Relaxed structures from a DFT study of an O vacancy holding one H in amorphous In-Zn oxide (In:Zn = 2:1)

They can include metastable forms and reference structures, such as a clean host or a free molecule. Learned potentials proposed many of the starting structures, and made any amorphous part.

A periodic cell (HIn48O95Zn24, charge -1), relaxed in HSE06:
168
Lattice="13.0111 0 0 0 13.0111 0 0 0 13.0111" pbc="T T T"
O 4.975 6.229 0.08
In 12.068 8.172 0.08
Zn 11.532 12.873 0.132
O 8.145 6.816 0.229
In 1.912 9.621 0.232
Zn 1.586 6.378 0.346
O 5.552 9.029 0.344
In 11.93 3.982 0.421
O 10.861 1.834 0.501
O 7.689 2.818 0.506
O 4.179 3.627 0.516
In 1.816 12.86 0.595
Zn 5.755 2.608 0.94
In 2.117 3.13 0.918
O 12.674 5.992 0.921
O 6.715 11.341 0.961
O 9.878 4.557 1.171
O 2.694 7.945 1.151
Zn 6.75 0.165 1.335
O 3.025 11.252 1.298
O 10.66 11.317 1.306
In 6.421 7.376 1.441
Zn 4.949 10.585 1.368
O 10.714 8.141 1.598
O 0.303 9.505 1.554
In 9.285 9.643 1.55
O 12.989 12.822 1.568
O 2.235 5.078 1.842
O 6.612 5.176 1.782
In 9.269 2.548 1.851
In 9.552 6.487 1.873
In 4.308 5.331 2.008
O 2.322 1.41 2.063
O 0.114 3.315 2.057
O 8.324 0.694 2.44
O 5.792 1.466 2.636
O 8.095 8.01 2.612
In 12.494 1.458 2.693
Zn 0.377 5.265 2.725
Zn 1.452 8.304 2.721
In 12.339 11.011 2.689
Zn 9.601 12.338 2.656
O 4.946 7.14 2.907
O 5.083 10.322 3.27
O 8.9 10.643 3.333
Zn 2.869 11.314 3.275
In 3.892 1.805 3.357
O 10.688 2.304 3.5
O 8.238 3.407 3.63
Zn 6.662 4.616 3.615
O 11.246 12.582 3.638
O 4.655 3.929 3.731
O 9.971 6.153 3.908
O 0.753 6.92 3.876
O 2.474 9.457 3.905
In 7.006 10.441 3.924
O 0.966 11.78 3.948
In 7.329 1.516 4.239
O 12.085 9.334 4.241
In 4.408 8.608 4.283
O 3.635 12.895 4.273
In 10.174 4.105 4.494
O 12.242 4.78 4.464
Zn 8.259 7.407 4.59
In 11.739 7.143 4.682
O 12.947 1.525 4.769
O 2.522 2.393 4.851
O 6.657 12.227 5.038
O 7.05 5.846 5.109
In 10.888 0.816 5.165
O 6.971 8.785 5.198
In 1.702 0.435 5.307
In 0.657 3.455 5.32
In 0.983 10.229 5.34
O 8.874 0.979 5.592
Zn 10.715 9.816 5.554
In 1.843 6.759 5.745
O 3.894 7.24 5.746
O 6.322 2.546 5.804
In 3.987 3.74 5.821
O 9.952 7.947 5.889
In 4.593 11.958 5.884
O 2.091 4.775 6.076
O 4.642 9.927 6.084
O 2.367 11.686 6.302
O 9.428 3.698 6.397
O 9.897 11.261 6.434
In 7.383 4.315 6.524
Zn 5.691 6.667 6.515
O 1.668 8.69 6.531
O 12.739 6.91 6.601
In 8.115 12.229 6.551
O 12.402 10.236 6.794
Zn 6.382 9.415 6.943
O 12.604 3.451 7.114
O 5.123 4.913 7.132
O 11.16 0.631 7.196
O 1.339 0.997 7.341
O 4.013 2.381 7.401
In 3.492 8.752 7.549
In 9.367 7.112 7.692
Zn 0.092 8.636 7.689
O 5.241 12.723 7.664
In 5.912 1.75 7.84
In 9.297 2.072 7.792
O 7.627 6.062 7.822
In 12.525 5.306 7.858
O 7.37 10.718 7.926
In 11.371 11.645 7.928
O 5.444 8.079 7.99
O 7.869 0.551 8.131
In 12.586 1.716 8.296
In 2.083 12.189 8.302
O 7.443 3.247 8.419
O 10.62 5.707 8.493
O 2.628 6.91 8.496
Zn 3.886 5.374 8.632
Zn 2.725 2.165 8.743
O 2.922 10.343 8.777
O 0.09 12.16 9.083
O 10.714 2.09 9.329
Zn 8.648 10.125 9.268
In 6.495 12.169 9.311
O 9.441 8.332 9.357
In 7.109 4.977 9.592
O 0.122 8.809 9.56
O 10.523 10.784 9.585
O 0.91 2.442 9.69
O 2.866 0.418 9.791
O 0.079 5.659 9.835
O 3.302 3.891 9.914
Zn 5.401 7.847 9.944
O 5.885 1.148 9.986
O 5.291 5.906 9.989
Zn 11.265 8.883 10.165
In 1.687 7.443 10.301
In 10.818 5.569 10.524
Zn 3.582 10.344 10.557
In 1.344 4.233 10.687
O 6.916 8.684 10.746
O 7.959 11.451 10.653
In 0.133 11.054 10.829
O 8.635 5.598 10.886
O 3.654 8.407 10.884
O 5.143 11.455 10.949
Zn 1.303 1.097 11.016
In 4.379 0.429 11.302
In 10.069 2.064 11.334
In 7.302 1.911 11.399
O 6.439 3.913 11.409
In 8.653 7.75 11.396
O 10.808 7.369 11.534
O 11.088 3.877 11.554
In 4.415 4.793 11.617
Zn 9.937 11.109 11.567
O 2.427 5.792 11.663
O 2.045 10.916 11.687
H 10.35 12.753 11.832
O 11.715 9.999 11.867
O 0.176 12.873 11.977
In 6.788 10.357 12.067
O 0.898 8.035 12.165
O 2.776 1.188 12.378
O 0.755 3.331 12.428
O 8.84 9.653 12.532
O 5.891 0.987 12.724
Zn 4.106 7.858 12.675
In 7.748 4.801 12.908

A periodic cell (In48O96Zn24), relaxed in r2SCAN:
168
Lattice="13.0111 0 0 0 13.0111 0 0 0 13.0111" pbc="T T T"
O 5.009 6.232 0.105
In 12.151 8.14 0.13
In 1.957 9.633 0.236
O 8.131 6.689 0.286
O 5.564 9.021 0.327
O 7.864 2.665 0.409
Zn 1.664 6.362 0.352
O 4.172 3.565 0.489
In 11.944 4.065 0.602
O 11.072 2 0.784
In 2.084 12.816 0.813
In 2.107 3.106 0.957
O 12.755 6.057 0.959
Zn 5.919 2.816 1.09
O 2.755 7.924 1.133
O 6.788 11.337 1.08
O 10.728 11.186 1.229
O 9.859 4.572 1.28
O 0.104 12.613 1.298
Zn 6.717 0.188 1.394
In 6.437 7.345 1.394
Zn 5.047 10.524 1.449
O 3.162 11.127 1.372
In 9.308 9.585 1.543
O 0.369 9.411 1.566
O 6.521 4.785 1.711
O 10.775 8.105 1.668
O 2.268 5.09 1.85
In 9.312 2.506 1.933
In 4.331 5.289 2.024
In 9.544 6.5 1.957
O 2.47 1.4 2.096
O 0.236 3.29 2.217
O 8.362 0.639 2.489
In 12.373 1.349 2.465
Zn 9.656 12.292 2.486
O 8.064 7.993 2.643
O 5.894 1.525 2.676
Zn 1.591 8.261 2.729
In 12.414 10.951 2.665
Zn 0.469 5.301 2.767
O 5.056 7.07 2.929
In 3.998 1.832 3.419
O 5.139 10.327 3.371
O 9.052 10.61 3.355
Zn 3.008 11.189 3.364
O 11.317 12.619 3.44
O 10.685 2.273 3.612
Zn 6.657 4.597 3.638
O 8.236 3.393 3.697
O 4.659 3.946 3.795
O 0.81 6.94 3.882
In 7.126 10.465 3.892
O 1.052 11.689 3.896
O 9.903 6.168 4.003
O 2.589 9.354 3.982
O 12.125 9.32 4.227
O 3.707 12.871 4.245
In 7.383 1.471 4.319
O 12.22 4.852 4.396
In 4.588 8.537 4.376
In 10.191 4.092 4.549
O 12.973 1.421 4.628
In 11.745 7.137 4.644
Zn 8.239 7.384 4.639
O 2.551 2.365 4.85
In 10.897 0.68 5.137
In 0.631 3.397 5.096
O 7.015 5.83 5.134
O 6.77 12.229 5.056
In 1.719 0.399 5.231
O 6.89 8.768 5.157
In 1.025 10.16 5.342
Zn 10.693 9.837 5.466
In 1.874 6.748 5.746
O 8.895 1.052 5.76
O 3.946 7.189 5.817
In 4.691 11.943 5.831
O 6.311 2.52 5.857
In 3.93 3.766 5.859
O 9.91 8.029 5.904
O 2.027 4.745 6.005
O 4.633 9.932 6.232
O 10.044 11.464 6.162
O 2.44 11.644 6.267
O 9.482 3.776 6.479
In 7.43 4.283 6.519
Zn 5.712 6.604 6.63
O 12.713 6.879 6.571
O 1.661 8.65 6.613
In 8.193 12.233 6.66
O 12.396 10.181 6.773
O 12.607 3.43 6.938
Zn 6.395 9.359 6.95
O 11.228 0.649 7.195
O 5.153 4.835 7.224
O 1.353 0.953 7.288
O 3.925 2.371 7.428
Zn 12.986 8.539 7.643
In 3.472 8.717 7.639
O 5.407 12.817 7.572
In 9.42 7.131 7.718
In 9.417 2.087 7.839
In 12.545 5.234 7.806
O 7.652 6.063 7.837
In 5.837 1.876 7.902
O 7.369 10.676 7.91
In 11.425 11.652 7.864
O 5.447 8.057 8.047
In 12.657 1.782 8.211
In 2.098 12.188 8.228
O 7.494 3.169 8.437
O 8.311 0.327 8.461
O 10.681 5.732 8.519
O 2.667 6.817 8.507
Zn 3.93 5.301 8.714
Zn 2.716 2.123 8.819
O 2.6 10.235 8.977
O 0.162 12.013 9.069
O 10.904 2.312 9.315
In 6.354 12.122 9.289
O 9.499 8.348 9.414
Zn 8.413 9.946 9.41
O 12.973 8.639 9.529
O 10.305 10.999 9.47
In 7.18 4.947 9.601
O 0.94 2.352 9.738
O 2.862 0.339 9.786
O 0.149 5.561 9.819
O 5.878 1.13 9.996
O 3.379 3.803 9.985
Zn 5.44 7.818 9.991
O 5.347 5.873 10.053
Zn 9.338 12.553 10.119
In 1.682 7.28 10.286
Zn 11.081 9.147 10.353
In 0.547 10.483 10.405
In 10.94 5.605 10.549
O 6.981 8.733 10.648
Zn 3.606 10.342 10.632
O 7.787 11.447 10.623
In 1.396 4.124 10.754
O 8.718 5.598 10.889
O 3.675 8.402 10.868
Zn 1.118 0.794 10.979
O 5.09 11.469 10.995
O 9.142 1.003 11.311
In 4.313 0.462 11.352
O 6.58 3.835 11.391
O 12.334 0.305 11.54
In 7.257 1.788 11.505
In 11.013 1.91 11.456
In 8.662 7.697 11.462
O 10.854 7.427 11.595
O 11.032 3.973 11.732
In 4.502 4.724 11.675
O 2.471 5.74 11.679
O 12.042 10.126 11.847
O 2.033 11.08 11.779
O 0.976 8.074 12.096
In 6.838 10.35 12.147
O 2.558 1.104 12.323
O 0.684 3.369 12.514
Zn 4.118 7.837 12.647
O 8.699 9.453 12.629
O 5.779 0.999 12.82
Zn 11.817 11.904 12.765
In 8.003 4.673 12.859

A periodic cell (HIn48O95Zn24, charge +1), relaxed in r2SCAN:
168
Lattice="13.0111 0 0 0 13.0111 0 0 0 13.0111" pbc="T T T"
O 8.268 2.6 0.006
O 5.017 6.232 0.122
In 12.095 8.109 0.222
In 1.854 9.602 0.202
O 8.078 6.66 0.336
O 5.518 9.049 0.289
O 4.083 3.553 0.404
Zn 1.639 6.336 0.367
In 11.936 4.08 0.587
O 11.177 1.971 0.713
In 1.985 12.779 0.804
Zn 5.826 2.72 0.931
In 2.073 3.089 1.007
O 12.728 6.025 1.028
O 6.705 11.372 1.015
O 2.719 7.933 1.16
Zn 6.782 0.207 1.309
O 9.884 4.569 1.253
O 0.013 12.615 1.345
In 6.409 7.463 1.377
Zn 4.977 10.571 1.395
O 3.082 11.099 1.351
O 10.673 11.119 1.435
O 6.515 4.478 1.585
O 0.327 9.389 1.607
In 9.254 9.568 1.641
O 10.716 8.077 1.74
In 9.364 2.506 1.822
O 2.264 5.08 1.868
In 4.344 5.237 1.976
In 9.504 6.459 1.989
O 2.384 1.354 2.134
O 0.203 3.295 2.258
O 8.392 0.673 2.402
In 12.388 1.339 2.527
O 5.875 1.481 2.609
O 8.025 8 2.683
In 12.397 10.938 2.732
Zn 9.633 12.288 2.671
Zn 0.463 5.251 2.835
Zn 1.524 8.228 2.754
O 5.113 6.969 2.925
O 5.095 10.194 3.291
Zn 2.962 11.139 3.341
In 3.989 1.783 3.39
O 8.953 10.621 3.469
O 10.709 2.264 3.563
O 8.295 3.403 3.595
Zn 6.665 4.538 3.564
O 11.329 12.631 3.554
O 4.673 3.904 3.74
O 0.768 6.893 3.938
In 7.025 10.346 3.935
O 1.042 11.698 3.905
O 9.9 6.138 4.038
O 2.532 9.324 3.997
In 7.407 1.514 4.21
O 3.695 12.828 4.221
In 4.505 8.454 4.341
O 12.121 9.313 4.283
In 10.181 4.045 4.567
O 12.205 4.803 4.577
In 11.724 7.128 4.718
Zn 8.232 7.327 4.673
O 2.532 2.38 4.808
O 12.933 1.413 4.867
O 7.022 5.746 5.088
O 6.647 12.14 5.069
In 1.762 0.403 5.212
In 10.899 0.742 5.23
O 6.879 8.666 5.224
In 0.644 3.394 5.267
In 0.989 10.177 5.378
O 8.886 0.949 5.612
Zn 10.713 9.831 5.552
O 6.407 2.531 5.781
In 3.98 3.802 5.795
In 1.832 6.747 5.83
O 3.916 7.132 5.81
In 4.615 11.88 5.84
O 9.908 8.029 5.944
O 2.062 4.739 6.09
O 4.628 9.86 6.148
O 10.113 11.526 6.224
O 2.358 11.665 6.27
O 9.472 3.607 6.517
In 7.448 4.278 6.536
In 8.173 12.15 6.504
Zn 5.715 6.613 6.619
O 1.647 8.678 6.637
O 12.692 6.922 6.673
O 12.356 10.184 6.829
Zn 6.376 9.344 6.982
O 4.098 2.308 7.238
O 12.697 3.374 7.178
O 5.122 4.864 7.236
O 1.658 1.112 7.347
O 11.039 0.83 7.494
In 3.479 8.75 7.63
In 5.937 1.711 7.774
O 7.619 6.095 7.812
In 9.396 7.165 7.77
Zn 0.029 8.609 7.761
O 4.878 12.633 7.769
In 12.479 5.251 7.851
O 7.397 10.676 7.902
In 11.411 11.675 7.912
In 9.206 1.98 7.956
O 7.693 0.458 8.052
O 5.425 8.048 8.072
In 12.874 1.556 8.195
In 2.429 12.26 8.261
O 7.451 3.218 8.485
O 10.576 5.66 8.539
O 2.571 6.896 8.512
Zn 3.795 5.36 8.631
Zn 2.905 2.194 8.66
O 2.881 10.338 8.902
O 0.247 12.239 8.865
In 6.297 12.087 9.245
O 9.527 8.406 9.45
Zn 8.516 10.055 9.417
In 7.062 5.018 9.582
O 0.034 8.93 9.632
O 10.414 11.07 9.602
O 3.032 3.806 9.745
O 2.819 0.586 9.853
O 0.05 5.67 9.857
O 5.887 1.134 9.961
O 5.191 5.888 10.028
Zn 5.373 7.86 10.021
O 0.073 2.31 10.098
O 9.448 1.473 10.242
In 1.63 7.372 10.322
Zn 11.175 9.046 10.418
In 10.843 5.616 10.586
O 6.952 8.778 10.64
In 0.198 11 10.563
O 7.824 11.566 10.604
In 1.186 4.122 10.727
Zn 3.534 10.369 10.693
Zn 9.575 12.42 10.76
O 8.627 5.647 10.883
O 3.601 8.417 10.926
Zn 1.218 0.931 11.047
O 5.07 11.508 11.028
In 7.414 1.896 11.222
In 4.384 0.536 11.383
O 6.474 3.865 11.355
O 12.522 0.03 11.526
In 11.284 1.818 11.523
In 8.609 7.735 11.509
O 11.1 3.907 11.635
In 4.405 4.771 11.663
O 2.411 5.681 11.655
O 10.797 7.411 11.657
O 1.941 11.096 11.77
O 11.94 10.11 11.986
In 6.81 10.398 12.116
O 0.898 7.958 12.185
H 10.009 12.736 12.301
O 2.635 1.105 12.41
O 0.676 3.313 12.54
O 5.96 1.123 12.726
Zn 4.066 7.833 12.699
O 8.628 9.464 12.708
In 7.921 4.651 12.835
Zn 11.54 11.895 12.893

A periodic cell (HIn48O95Zn24, charge +1), relaxed in HSE06:
168
Lattice="13.0111 0 0 0 13.0111 0 0 0 13.0111" pbc="T T T"
O 5.011 6.244 0.143
In 12.088 8.107 0.208
In 1.818 9.621 0.206
O 8.064 6.647 0.345
O 5.531 9.045 0.308
O 4.052 3.589 0.394
Zn 1.639 6.349 0.371
In 11.952 4.083 0.575
O 11.185 1.985 0.707
Zn 5.753 2.72 0.942
O 6.618 11.435 0.902
In 2.005 12.825 0.855
In 2.069 3.138 1.036
O 12.732 6.02 1.025
O 2.689 7.967 1.157
Zn 6.795 0.238 1.273
O 9.913 4.582 1.253
In 6.416 7.478 1.391
Zn 4.966 10.581 1.39
O 3.055 11.116 1.353
O 0.043 12.656 1.389
O 10.682 11.13 1.458
O 6.49 4.458 1.586
O 0.297 9.419 1.605
In 9.267 9.57 1.633
O 10.703 8.072 1.7
In 9.376 2.535 1.786
O 2.272 5.106 1.892
In 4.345 5.248 1.985
In 9.512 6.456 1.984
O 2.463 1.411 2.112
O 0.203 3.295 2.249
O 8.404 0.717 2.334
In 12.365 1.359 2.521
O 5.872 1.481 2.626
O 8.044 7.965 2.686
Zn 9.614 12.309 2.692
Zn 0.446 5.259 2.837
Zn 1.475 8.254 2.753
In 12.39 10.966 2.754
O 5.116 6.968 2.926
O 5.114 10.141 3.267
Zn 2.943 11.15 3.343
In 4.003 1.774 3.436
O 8.865 10.642 3.383
O 10.712 2.291 3.55
O 8.317 3.432 3.567
Zn 6.655 4.53 3.571
O 11.319 12.653 3.566
O 4.664 3.899 3.755
O 0.742 6.902 3.944
O 1.028 11.706 3.934
O 9.931 6.137 4.032
O 2.509 9.337 3.986
In 7.006 10.291 3.993
In 7.438 1.561 4.159
O 3.687 12.819 4.243
In 4.454 8.452 4.314
O 12.122 9.317 4.304
In 10.185 4.053 4.562
O 12.209 4.785 4.593
Zn 8.246 7.297 4.673
O 2.529 2.366 4.828
In 11.729 7.117 4.754
O 12.934 1.432 4.88
O 7.045 5.716 5.103
O 6.616 12.039 5.117
In 1.754 0.406 5.231
In 10.902 0.8 5.215
In 0.644 3.395 5.295
O 6.923 8.634 5.272
O 8.882 0.817 5.438
In 0.989 10.182 5.386
Zn 10.75 9.794 5.625
O 6.456 2.521 5.772
In 3.97 3.811 5.802
In 1.823 6.746 5.81
O 3.898 7.132 5.778
In 4.602 11.863 5.864
O 9.954 7.979 5.987
O 2.067 4.748 6.053
O 4.621 9.84 6.123
O 10.08 11.451 6.298
O 2.353 11.676 6.282
O 9.462 3.522 6.497
In 8.168 12.146 6.489
In 7.459 4.26 6.551
Zn 5.709 6.611 6.582
O 1.657 8.671 6.614
O 12.717 6.908 6.689
O 12.392 10.206 6.852
Zn 6.365 9.354 6.996
O 4.128 2.322 7.234
O 12.731 3.404 7.212
O 5.107 4.88 7.218
O 1.631 1.098 7.356
O 11.041 0.845 7.471
In 3.481 8.735 7.61
In 5.96 1.691 7.743
O 4.953 12.659 7.741
O 7.647 6.062 7.824
In 9.4 7.141 7.801
Zn 0.065 8.618 7.768
In 12.5 5.27 7.891
O 7.391 10.684 7.913
In 11.409 11.689 7.912
O 7.745 0.486 8.013
In 9.222 2 8.044
O 5.415 8.034 8.057
In 12.863 1.58 8.196
In 2.366 12.24 8.274
O 7.447 3.225 8.499
O 2.567 6.915 8.53
Zn 2.921 2.178 8.644
Zn 3.783 5.358 8.633
O 10.593 5.65 8.56
O 2.927 10.342 8.855
O 0.231 12.226 8.893
In 6.318 12.088 9.236
O 9.523 8.405 9.448
Zn 8.553 10.077 9.393
In 7.054 5.021 9.587
O 0.038 8.925 9.639
O 10.434 11.084 9.602
O 2.987 3.806 9.713
O 2.836 0.568 9.825
O 0.056 5.662 9.881
O 5.923 1.12 9.955
O 5.187 5.875 10.028
Zn 5.363 7.852 10.01
O 0.077 2.283 10.106
O 9.466 1.498 10.237
In 1.646 7.367 10.344
Zn 11.182 9.007 10.413
In 10.821 5.597 10.604
In 0.159 10.986 10.578
O 7.83 11.554 10.595
In 1.184 4.112 10.733
O 6.942 8.746 10.665
Zn 3.519 10.357 10.667
Zn 9.57 12.424 10.755
O 8.614 5.65 10.887
O 3.604 8.411 10.938
Zn 1.231 0.896 11.039
O 5.072 11.499 10.981
In 7.391 1.931 11.228
In 4.404 0.505 11.357
O 6.455 3.887 11.36
O 12.521 0.019 11.548
In 11.297 1.808 11.532
In 8.599 7.731 11.522
O 11.152 3.897 11.622
In 4.402 4.81 11.681
O 2.41 5.681 11.658
O 10.783 7.391 11.655
O 1.92 11.037 11.727
O 11.912 10.095 11.988
In 6.802 10.384 12.094
O 0.885 7.962 12.188
H 10.01 12.788 12.295
O 2.662 1.024 12.383
O 0.706 3.315 12.547
O 5.947 1.174 12.707
Zn 4.066 7.858 12.727
O 8.602 9.448 12.727
In 7.873 4.661 12.841
Zn 11.533 11.886 12.905
O 8.317 2.643 12.961

A periodic cell (HIn48O95Zn24, charge +1), relaxed in r2SCAN:
168
Lattice="13.0111 0 0 0 13.0111 0 0 0 13.0111" pbc="T T T"
O 4.942 6.211 0.118
In 1.781 9.613 0.157
O 7.914 2.65 0.317
O 8.064 6.654 0.303
In 12.076 8.053 0.259
Zn 1.622 6.346 0.373
O 5.432 8.985 0.436
O 4.11 3.516 0.475
In 11.892 4.12 0.634
O 11.145 1.932 0.681
Zn 5.911 2.742 1.004
In 2.048 3.147 0.994
In 2.048 12.832 0.961
O 12.718 6.053 1.075
O 2.658 7.964 1.124
O 9.857 4.559 1.271
O 3.045 11.074 1.345
O 6.767 11.245 1.251
Zn 6.716 0.131 1.417
In 6.372 7.323 1.411
O 10.636 11.173 1.375
O 0.057 12.61 1.379
Zn 4.931 10.524 1.491
O 0.298 9.402 1.607
In 9.233 9.575 1.599
O 6.464 4.699 1.685
O 10.682 8.094 1.737
In 9.329 2.478 1.837
O 2.244 5.106 1.888
In 4.314 5.238 2.045
In 9.465 6.472 1.958
O 2.34 1.459 2.194
O 0.174 3.35 2.22
O 8.374 0.634 2.45
In 12.428 1.382 2.475
O 5.864 1.507 2.652
O 7.992 7.992 2.654
Zn 9.611 12.262 2.68
Zn 1.557 8.24 2.758
In 12.378 10.927 2.753
Zn 0.459 5.29 2.887
O 5.005 7.03 2.953
In 3.978 1.851 3.424
O 5.044 10.328 3.403
Zn 2.928 11.136 3.372
O 10.723 2.316 3.497
O 9.084 10.521 3.519
O 11.318 12.621 3.519
O 8.276 3.394 3.621
Zn 6.659 4.546 3.627
O 4.662 3.92 3.824
In 7.069 10.445 3.832
O 1.02 11.7 3.939
O 9.93 6.184 3.983
O 0.793 6.951 3.992
O 2.517 9.333 4.043
O 3.642 12.87 4.191
In 7.39 1.487 4.267
O 12.022 9.346 4.274
In 4.549 8.516 4.383
In 10.199 4.127 4.457
O 12.246 4.829 4.568
O 12.999 1.489 4.689
In 11.722 7.184 4.725
Zn 8.222 7.371 4.661
O 2.572 2.387 4.923
O 6.758 12.255 4.911
In 10.922 0.845 5.075
O 7.004 5.814 5.112
O 6.9 8.771 5.157
In 1.736 0.433 5.262
In 0.662 3.418 5.333
Zn 10.4 9.88 5.274
In 0.97 10.184 5.4
O 8.921 1.009 5.67
In 4.692 11.934 5.72
O 6.437 2.55 5.853
In 4.008 3.708 5.922
In 1.858 6.786 5.911
O 3.924 7.226 5.877
O 9.854 8.005 5.918
O 2.076 4.757 6.176
O 4.702 9.935 6.154
O 2.41 11.701 6.293
O 9.543 3.831 6.419
O 9.745 11.247 6.399
In 7.458 4.332 6.53
Zn 5.703 6.611 6.663
O 12.718 6.961 6.665
In 7.972 12.272 6.687
O 1.678 8.768 6.754
O 12.347 10.226 6.778
Zn 6.462 9.358 6.953
O 11.248 0.687 7.105
O 12.602 3.383 7.189
O 5.124 4.862 7.275
O 1.529 1.121 7.423
O 4.18 2.209 7.38
O 5.661 12.705 7.388
In 3.574 8.806 7.61
In 9.463 2.149 7.652
Zn 12.958 8.651 7.725
In 12.45 5.283 7.829
In 9.33 7.278 7.796
In 11.299 11.674 7.762
In 6.097 1.725 7.932
O 7.613 6.125 7.854
O 5.484 8.064 8.071
O 7.311 10.654 8.076
O 8.211 0.583 8.313
In 12.691 1.594 8.305
In 2.221 12.217 8.272
O 7.556 3.255 8.428
O 10.598 5.834 8.547
O 2.608 6.909 8.514
Zn 2.884 2.112 8.718
Zn 3.783 5.326 8.663
O 3.657 10.674 8.808
O 0.188 12.134 8.876
In 5.81 11.729 9.254
Zn 8.763 10.357 9.374
O 10.703 1.805 9.461
O 9.532 8.564 9.486
In 7.049 4.949 9.588
O 0.016 8.891 9.608
O 10.283 11.591 9.565
O 3.111 3.755 9.799
O 0.061 5.599 9.845
Zn 9.403 0.331 9.929
O 2.868 0.431 9.851
O 5.821 0.865 9.951
O 5.184 5.823 10.048
Zn 5.309 7.777 10.005
O 0.394 2.222 10.148
In 1.603 7.307 10.313
Zn 11.249 8.773 10.468
In 10.793 5.537 10.564
In 12.956 10.983 10.556
In 1.255 4.095 10.738
Zn 3.403 10.333 10.716
O 7.58 11.389 10.662
O 6.787 8.61 10.83
O 8.601 5.615 10.873
O 3.512 8.398 10.9
H 7.961 12.2 11.05
Zn 1.294 0.707 11.055
O 4.965 11.374 11.264
In 7.408 1.674 11.387
O 6.468 3.752 11.353
In 4.377 0.451 11.454
In 11.598 1.928 11.474
In 8.57 7.731 11.476
O 1.793 11.019 11.636
O 12.469 12.979 11.581
O 11.048 3.914 11.701
In 4.419 4.698 11.688
O 2.409 5.655 11.682
O 10.759 7.3 11.694
O 11.803 10.035 11.983
O 0.834 7.931 12.157
In 6.688 10.224 12.245
O 2.619 1.038 12.444
O 0.608 3.322 12.546
Zn 4.03 7.819 12.68
O 8.604 9.459 12.687
O 5.888 0.987 12.825
In 7.874 4.655 12.816
Zn 11.682 11.874 12.978
